Relaxed structures: P63/mmc InGaO3(0001) on F-43m BAs(111)A

4 cells of InGaO3(0001) on 4 of BAs(111)A, with [2-1-10] along [10-1]; the film is strained by +1.8% and +1.8% in the plane and −1.5% along its normal. The learned potential PET-MAD placed the film on the substrate, for up to three pairs of terminations. DFT then relaxed up to 6 Å on each side of the interface, with the rest of the substrate held and the rest of the film rigid, and the same atoms of each slab alone.

The interface (32 As, 32 B, 12 Ga, 12 In and 36 O atoms), relaxed in r2SCAN+rVV10:
124
Lattice="6.7606 0 0 3.3803 5.8548 0 0 0 56" pbc="T T F"
As 1.729 0.989 7.483
As 5.045 1.001 7.483
As 3.383 3.866 7.483
B 3.382 1.95 8.473
B 6.767 1.071 8.654
B 4.311 5.318 8.657
B 9.213 5.317 8.655
As 6.762 1.909 10.543
As 3.379 1.951 10.516
As 5.034 4.903 10.543
As 8.489 4.901 10.543
B 3.38 0.003 11.2
B 1.695 2.923 11.202
B 5.065 2.924 11.201
B 0 0 11.355
As 0 0 13.316
As 3.38 0 13.316
As 1.69 2.927 13.316
As 5.07 2.927 13.316
B 1.69 0.976 14.006
B 5.07 0.976 14.006
B 3.38 3.903 14.006
B 6.761 3.903 14.006
As 1.69 0.976 16.076
As 5.07 0.976 16.076
As 3.38 3.903 16.076
As 6.761 3.903 16.076
B 3.38 1.952 16.766
B 6.761 1.952 16.766
B 5.07 4.879 16.766
B 8.451 4.879 16.766
As 3.38 1.952 18.836
As 6.761 1.952 18.836
As 5.07 4.879 18.836
As 8.451 4.879 18.836
B 0 0 19.526
B 3.38 0 19.526
B 1.69 2.927 19.526
B 5.07 2.927 19.526
As 0 0 21.596
As 3.38 0 21.596
As 1.69 2.927 21.596
As 5.07 2.927 21.596
B 1.69 0.976 22.286
B 5.07 0.976 22.286
B 3.38 3.903 22.286
B 6.761 3.903 22.286
As 6.749 3.896 24.329
As 1.697 0.986 24.376
As 5.067 0.969 24.355
As 3.386 3.896 24.359
B 6.747 1.96 25.035
B 5.077 4.878 25.038
B 8.433 4.851 24.988
B 3.397 1.957 25.097
As 8.468 4.823 27.048
As 6.754 1.947 27.083
As 5.072 4.906 27.139
As 3.432 2.016 27.259
B 3.431 0.026 27.437
B 6.723 0.004 27.723
B 8.394 2.854 27.98
B 5.186 2.993 28.018
O 8.318 2.857 29.359
O 5.358 3.12 29.457
As 9.478 5.758 29.7
Ga 6.904 2.087 30.245
Ga 4.212 4.145 30.657
O 3.738 2.769 31.935
O 5.241 5.2 32.01
O 7.019 2.461 32.071
O 8.695 5.398 32.233
In 3.63 0.464 33.009
In 8.727 3.459 33.093
In 7.003 0.475 33.154
In 5.347 3.418 33.323
O 2.007 1.459 34.048
O 5.303 1.478 34.159
O 3.641 4.405 34.203
O 7.023 4.397 34.169
O 3.647 0.495 36.092
O 7.028 0.495 36.092
Ga 1.958 1.472 36.091
Ga 5.338 1.472 36.091
O 5.338 3.423 36.092
O 8.718 3.423 36.092
Ga 3.648 4.399 36.091
Ga 7.028 4.399 36.091
O 1.958 1.472 38.031
O 5.338 1.472 38.031
O 3.648 4.4 38.031
O 7.028 4.4 38.031
In 3.648 0.497 39.053
In 7.029 0.497 39.053
In 5.339 3.425 39.053
In 8.719 3.425 39.053
O 3.649 2.45 40.075
O 7.03 2.45 40.075
O 5.339 5.377 40.075
O 8.72 5.377 40.075
O 3.649 0.498 42.016
O 7.029 0.498 42.016
Ga 3.648 2.45 42.016
Ga 7.029 2.45 42.016
O 5.339 3.426 42.016
O 8.719 3.426 42.016
Ga 5.338 5.377 42.016
Ga 8.719 5.377 42.016
O 5.339 5.403 43.92
O 8.72 5.403 43.92
O 3.649 2.425 43.989
O 7.03 2.425 43.989
In 0.269 0.457 44.901
In 3.649 0.457 44.901
In 5.34 3.48 45.033
In 8.72 3.48 45.033
O 3.65 4.437 45.963
O 7.03 4.437 45.963
O 1.959 1.427 46.073
O 5.339 1.427 46.073
Ga 1.953 1.12 47.866
Ga 5.333 1.12 47.866
O 3.643 1.058 48.538
O 7.023 1.058 48.538

The strained slab of P63/mmc InGaO3(0001) alone (12 Ga, 12 In and 36 O atoms), relaxed in r2SCAN+rVV10:
60
Lattice="6.7606 0 0 3.3803 5.8548 0 0 0 32" pbc="T T F"
O 1.956 2.878 6.543
O 5.336 2.878 6.542
Ga 3.646 2.819 7.207
Ga 7.026 2.819 7.207
O 3.647 2.47 8.986
O 7.028 2.47 8.986
O 5.338 5.31 9.085
O 8.718 5.31 9.085
In 0.268 0.418 10.019
In 3.648 0.418 10.019
In 5.338 3.44 10.161
In 8.718 3.44 10.161
O 1.958 1.472 11.066
O 5.338 1.472 11.066
O 3.648 4.354 11.137
O 7.028 4.354 11.137
O 3.648 0.476 13.039
O 7.028 0.476 13.039
Ga 1.958 1.452 13.038
Ga 5.338 1.452 13.038
O 5.338 3.403 13.039
O 8.718 3.403 13.039
Ga 3.648 4.379 13.038
Ga 7.028 4.379 13.038
O 1.958 1.453 14.979
O 5.338 1.453 14.979
O 3.648 4.38 14.979
O 7.029 4.38 14.979
In 3.649 0.477 16
In 7.029 0.477 16
In 5.339 3.405 16
In 8.719 3.405 16
O 3.65 2.43 17.023
O 7.03 2.43 17.023
O 5.34 5.357 17.023
O 8.72 5.357 17.023
O 3.649 0.478 18.964
O 7.029 0.478 18.964
Ga 3.648 2.43 18.963
Ga 7.029 2.43 18.963
O 5.339 3.406 18.964
O 8.719 3.406 18.964
Ga 5.339 5.357 18.963
Ga 8.719 5.357 18.963
O 3.65 2.405 20.937
O 7.03 2.405 20.937
O 5.34 5.383 20.867
O 8.72 5.383 20.867
In 0.269 0.437 21.849
In 3.649 0.437 21.849
In 5.34 3.46 21.981
In 8.72 3.46 21.981
O 3.65 4.418 22.911
O 7.03 4.418 22.911
O 1.959 1.407 23.02
O 5.34 1.407 23.02
Ga 1.953 1.1 24.813
Ga 5.334 1.1 24.813
O 3.643 1.038 25.485
O 7.023 1.038 25.485

The interface (32 As, 32 B, 12 Ga, 12 In and 36 O atoms), relaxed in r2SCAN+rVV10:
124
Lattice="6.7606 0 0 3.3803 5.8548 0 0 0 56" pbc="T T F"
B 6.76 1.955 7.5
As 3.384 3.907 7.968
As 5.11 0.999 8.249
As 1.657 1.001 8.254
As 6.763 3.866 8.256
B 8.534 4.835 8.85
B 3.383 2.045 8.85
B 4.994 4.836 8.851
B 6.766 1.957 9.253
As 3.384 1.963 10.982
As 5.066 4.878 10.983
As 8.46 4.877 10.982
As 6.762 1.953 11.192
B 3.382 0.001 11.683
B 1.716 2.942 11.729
B 5.048 2.944 11.73
B 3.382 5.826 11.73
As 0 0 13.787
As 3.38 0 13.787
As 1.69 2.927 13.787
As 5.07 2.927 13.787
B 1.69 0.976 14.477
B 5.07 0.976 14.477
B 3.38 3.903 14.477
B 6.761 3.903 14.477
As 1.69 0.976 16.547
As 5.07 0.976 16.547
As 3.38 3.903 16.547
As 6.761 3.903 16.547
B 3.38 1.952 17.237
B 6.761 1.952 17.237
B 5.07 4.879 17.237
B 8.451 4.879 17.237
As 3.38 1.952 19.307
As 6.761 1.952 19.307
As 5.07 4.879 19.307
As 8.451 4.879 19.307
B 0 0 19.997
B 3.38 0 19.997
B 1.69 2.927 19.997
B 5.07 2.927 19.997
As 0 0 22.067
As 3.38 0 22.067
As 1.69 2.927 22.067
As 5.07 2.927 22.067
B 1.69 0.976 22.757
B 5.07 0.976 22.757
B 3.38 3.903 22.757
B 6.761 3.903 22.757
As 1.692 0.956 24.824
As 5.057 0.975 24.808
As 3.384 3.919 24.848
As 6.762 3.91 24.819
B 3.367 1.961 25.488
B 6.756 1.952 25.457
B 5.091 4.865 25.611
B 8.439 4.889 25.551
As 6.759 1.895 27.454
As 3.345 1.972 27.531
As 8.457 4.894 27.616
As 5.132 4.819 27.733
B 3.416 0.075 28.336
B 5.094 2.754 28.339
B 8.381 2.879 28.367
O 5.142 2.388 29.746
O 8.272 2.792 29.746
Ga 3.883 0.92 30.201
Ga 6.741 2.758 30.731
O 3.915 1.157 32.013
O 7.181 1.386 31.987
O 5.89 3.941 31.95
O 8.998 4.144 32.134
In 3.903 5.108 32.96
In 2.231 2.211 33.078
In 7.342 5.067 33.155
In 5.609 2.173 33.349
O 2.185 0.199 34.019
O 5.629 0.219 34.144
O 3.93 3.169 34.115
O 7.329 3.135 34.187
Ga 2.231 0.217 36.076
Ga 5.611 0.217 36.076
O 2.231 2.168 36.077
O 5.611 2.168 36.077
Ga 3.921 3.144 36.076
Ga 7.301 3.144 36.076
O 3.921 5.095 36.077
O 7.301 5.095 36.077
O 2.231 0.217 38.017
O 5.612 0.217 38.017
O 3.921 3.145 38.017
O 7.302 3.145 38.017
In 2.232 2.17 39.038
In 5.612 2.17 39.038
In 3.922 5.097 39.038
In 7.302 5.097 39.038
O 3.923 1.194 40.061
O 7.303 1.194 40.061
O 5.613 4.122 40.061
O 8.993 4.122 40.061
Ga 3.922 1.194 42.001
Ga 7.302 1.194 42.001
O 2.232 2.171 42.002
O 5.612 2.171 42.002
Ga 5.612 4.122 42.001
Ga 8.992 4.122 42.001
O 3.922 5.098 42.002
O 7.302 5.098 42.002
O 5.613 4.148 43.905
O 8.993 4.148 43.905
O 3.923 1.169 43.975
O 7.303 1.169 43.975
In 3.922 5.057 44.887
In 7.303 5.057 44.887
In 2.233 2.225 45.019
In 5.613 2.225 45.019
O 3.923 3.182 45.949
O 7.303 3.182 45.949
O 2.233 0.172 46.059
O 5.613 0.172 46.059
Ga 5.607 5.72 47.851
Ga 8.987 5.72 47.851
O 3.916 5.657 48.523
O 7.296 5.657 48.523
